Relaxed surfaces of BiSc6Se3 (P21/m)

Miller indices refer to the conventional cell with roughly a = 11.3 Å, b = 3.9 Å, c = 11.6 Å, beta = 115.8°. A slab's termination, or an adsorbate's site, needn't be the most stable one. Unless it was free, the lattice is the bulk crystal's, which may come from another functional.

A (100) slab (4 Bi, 24 Sc and 12 Se atoms), relaxed in r2SCAN:
40
Lattice="3.8749 0 0 0 11.4983 0 0 0 34.7586" pbc="T T F"
Se 2.906 1.89 7.379
Sc 2.906 10.847 7.62
Sc 2.906 3.976 8.906
Se 0.969 10.176 9.2
Sc 0.969 1.412 9.282
Sc 0.969 7.862 10.443
Se 2.906 6.059 10.534
Sc 2.906 10.573 11.081
Bi 2.906 2.207 11.445
Sc 0.969 4.487 11.636
Sc 2.906 7.044 13.057
Bi 0.969 9.328 13.068
Sc 0.969 0.868 13.226
Se 0.969 5.506 14.158
Sc 2.906 3.638 14.431
Se 2.906 1.075 15.007
Sc 2.906 10 15.199
Sc 0.969 7.446 16.046
Sc 0.969 1.258 16.764
Se 0.969 10.005 17.106
Se 2.906 6.411 17.652
Sc 2.906 3.659 17.995
Sc 2.906 8.97 18.713
Sc 0.969 6.417 19.559
Se 0.969 3.843 19.752
Sc 0.969 1.28 20.328
Se 2.906 10.91 20.6
Sc 2.906 4.05 21.533
Bi 2.906 7.089 21.69
Sc 0.969 9.373 21.702
Sc 2.906 0.431 23.123
Bi 0.969 2.711 23.314
Sc 0.969 5.843 23.678
Se 0.969 10.357 24.224
Sc 2.906 8.554 24.316
Sc 2.906 3.506 25.477
Se 2.906 6.24 25.559
Sc 0.969 0.942 25.853
Sc 0.969 5.569 27.138
Se 0.969 3.028 27.38

A (10-3) slab (6 Bi, 36 Sc and 18 Se atoms), relaxed in r2SCAN with the first 20 atoms held:
60
Lattice="3.8749 0 0 0 30.7516 0 0 0 25.4872" pbc="T T F"
Sc 0.969 21.375 11.261
Sc 0.969 9.662 11.53
Sc 2.906 12.686 11.483
Sc 0.969 24.879 11.561
Se 2.906 26.629 11.624
Sc 0.969 28.425 11.613
Se 0.969 7.079 12.308
Bi 0.969 18.307 12.367
Sc 0.969 1.542 12.638
Se 0.969 14.237 12.596
Sc 2.906 16.119 12.849
Se 2.906 3.424 12.892
Bi 2.906 30.105 13.12
Se 2.906 10.582 13.179
Sc 2.906 19.987 13.875
Se 0.969 21.783 13.863
Sc 2.906 23.533 13.926
Sc 0.969 4.975 14.004
Sc 2.906 7.998 13.957
Sc 2.906 27.037 14.226
Se 2.906 6.722 7.169
Sc 0.969 1.587 7.664
Sc 0.969 8.374 7.871
Sc 0.969 20.23 7.988
Sc 0.969 5.107 8.088
Bi 0.969 29.15 8.35
Se 0.969 17.62 8.371
Se 0.969 25.118 8.673
Sc 0.969 12.172 8.911
Se 2.906 13.983 8.997
Sc 2.906 26.991 9.034
Sc 2.906 23.369 9.237
Bi 2.906 9.99 9.302
Se 2.906 20.799 9.589
Sc 2.906 3.417 10.022
Sc 2.906 30.618 10.033
Sc 0.969 15.519 10.126
Sc 2.906 18.263 10.108
Se 0.969 1.66 10.165
Sc 2.906 6.886 10.194
Sc 0.969 10.774 15.293
Se 2.906 16 15.323
Sc 2.906 2.141 15.361
Sc 0.969 30.149 15.38
Sc 0.969 14.243 15.465
Sc 0.969 17.794 15.455
Se 0.969 27.614 15.898
Bi 0.969 7.671 16.185
Sc 0.969 25.044 16.25
Se 0.969 3.678 16.49
Sc 0.969 21.421 16.453
Sc 2.906 5.488 16.576
Se 2.906 23.294 16.814
Se 2.906 0.041 17.116
Bi 2.906 19.263 17.138
Sc 2.906 12.554 17.399
Sc 2.906 28.182 17.499
Sc 2.906 9.287 17.616
Sc 2.906 16.073 17.824
Se 0.969 10.939 18.318

A (001) slab (2 Bi, 12 Sc and 6 Se atoms), relaxed in r2SCAN with the first 8 atoms held:
20
Lattice="3.8749 0 0 0 11.3173 0 0 0 23.8016" pbc="T T F"
Sc 0.969 7.825 10.686
Bi 0.969 11.086 10.678
Sc 2.906 1.992 10.961
Se 0.969 3.679 11.834
Se 2.906 7.316 12.515
Sc 2.906 10.011 12.653
Sc 2.906 4.764 13.404
Sc 0.969 1.557 13.626
Se 0.969 8.57 7.642
Sc 0.969 1.455 8.173
Sc 2.906 6.874 8.179
Se 2.906 3.305 8.306
Sc 2.906 10.093 8.687
Sc 0.969 4.664 9.496
Sc 0.969 7.515 14.384
Se 0.969 10.298 14.562
Se 2.906 2.665 15.278
Sc 0.969 4.407 15.977
Sc 2.906 9.41 16.182
Bi 2.906 6.549 16.541

A (20-3) slab (6 Bi, 36 Sc and 18 Se atoms), relaxed in r2SCAN with the first 20 atoms held:
60
Lattice="3.8749 0 0 0 31.6702 0 0 0 25.5233" pbc="T T F"
Se 2.906 16.624 11.151
Sc 0.969 1.834 11.33
Sc 2.906 30.565 11.272
Sc 0.969 14.777 11.594
Sc 0.969 18.472 11.629
Sc 0.969 10.799 12.034
Sc 2.906 27.189 12.257
Se 2.906 3.287 12.535
Se 2.906 9.129 12.693
Bi 0.969 21.752 12.69
Bi 2.906 12.911 12.834
Se 0.969 25.534 12.83
Se 0.969 31.376 12.988
Sc 0.969 7.474 13.266
Sc 2.906 23.863 13.489
Sc 2.906 16.191 13.895
Sc 2.906 19.886 13.93
Sc 2.906 1.158 14.194
Sc 0.969 4.098 14.252
Se 0.969 18.039 14.373
Se 2.906 5.135 7.269
Sc 2.906 19.154 7.644
Sc 0.969 21.853 7.74
Sc 0.969 3.383 7.862
Sc 0.969 6.772 8.184
Se 2.906 29.329 8.453
Sc 0.969 31.119 8.475
Sc 2.906 15.815 8.71
Se 2.906 23.45 8.741
Bi 0.969 10.034 8.903
Se 0.969 14.024 8.881
Bi 2.906 1.522 9.073
Se 0.969 19.815 9.362
Sc 2.906 12.274 9.717
Sc 0.969 28.14 9.86
Sc 2.906 4.643 10.089
Sc 2.906 8.287 10.28
Sc 2.906 21.318 10.496
Sc 0.969 24.247 10.482
Se 0.969 6.415 10.844
Se 2.906 28.248 14.679
Sc 2.906 10.416 15.041
Sc 0.969 13.345 15.027
Sc 0.969 26.376 15.243
Sc 0.969 30.019 15.434
Sc 2.906 6.523 15.663
Sc 0.969 22.389 15.807
Se 2.906 14.848 16.162
Bi 0.969 1.47 16.45
Se 2.906 20.639 16.642
Bi 2.906 24.629 16.62
Se 0.969 11.213 16.782
Sc 0.969 18.848 16.813
Sc 2.906 3.543 17.048
Se 0.969 5.333 17.071
Sc 2.906 27.891 17.339
Sc 2.906 31.28 17.661
Sc 2.906 12.809 17.783
Sc 0.969 15.509 17.88
Se 0.969 29.528 18.254

A (30-1) slab (6 Bi, 36 Sc and 18 Se atoms), relaxed in r2SCAN with the first 20 atoms held:
60
Lattice="3.8749 0 0 0 31.2839 0 0 0 25.5522" pbc="T T F"
Sc 0.969 15.343 11.196
Sc 2.906 18.041 11.316
Sc 2.906 30.777 11.521
Sc 2.906 11.209 11.823
Se 2.906 20.529 12.037
Sc 2.906 26.845 11.986
Sc 2.906 23.156 12.222
Se 2.906 13.911 12.459
Se 0.969 25.032 12.513
Bi 2.906 2.352 12.731
Bi 0.969 28.932 12.822
Se 2.906 6.252 13.039
Se 0.969 17.372 13.094
Sc 0.969 8.128 13.33
Se 0.969 10.755 13.515
Sc 0.969 4.439 13.567
Sc 0.969 20.075 13.729
Sc 0.969 0.507 14.031
Sc 0.969 13.243 14.236
Sc 2.906 15.941 14.356
Se 2.906 9.945 7.705
Sc 2.906 7.331 7.833
Sc 2.906 20.104 7.964
Sc 2.906 0.416 8.15
Sc 0.969 4.842 8.068
Se 0.969 14.116 8.51
Se 2.906 3.001 8.625
Sc 2.906 15.914 8.629
Sc 2.906 12.305 8.913
Bi 0.969 18.118 8.98
Bi 2.906 22.853 8.978
Se 2.906 26.738 9.226
Sc 0.969 9.746 9.599
Se 0.969 7.039 9.744
Se 0.969 31.099 9.726
Sc 0.969 24.924 9.844
Sc 0.969 28.46 9.798
Sc 0.969 20.956 10.272
Sc 0.969 2.354 10.462
Sc 2.906 5.115 10.593
Sc 0.969 26.169 14.959
Sc 2.906 28.93 15.091
Sc 2.906 10.328 15.28
Sc 2.906 6.36 15.709
Se 2.906 0.185 15.826
Sc 2.906 2.824 15.754
Se 2.906 24.245 15.808
Sc 2.906 21.538 15.953
Se 0.969 4.546 16.326
Bi 0.969 8.431 16.575
Bi 2.906 13.165 16.572
Sc 0.969 18.979 16.639
Sc 0.969 15.37 16.923
Se 0.969 28.283 16.927
Se 2.906 17.168 17.043
Sc 0.969 30.868 17.403
Sc 2.906 26.442 17.484
Sc 0.969 11.18 17.588
Sc 0.969 23.953 17.72
Se 0.969 21.339 17.847
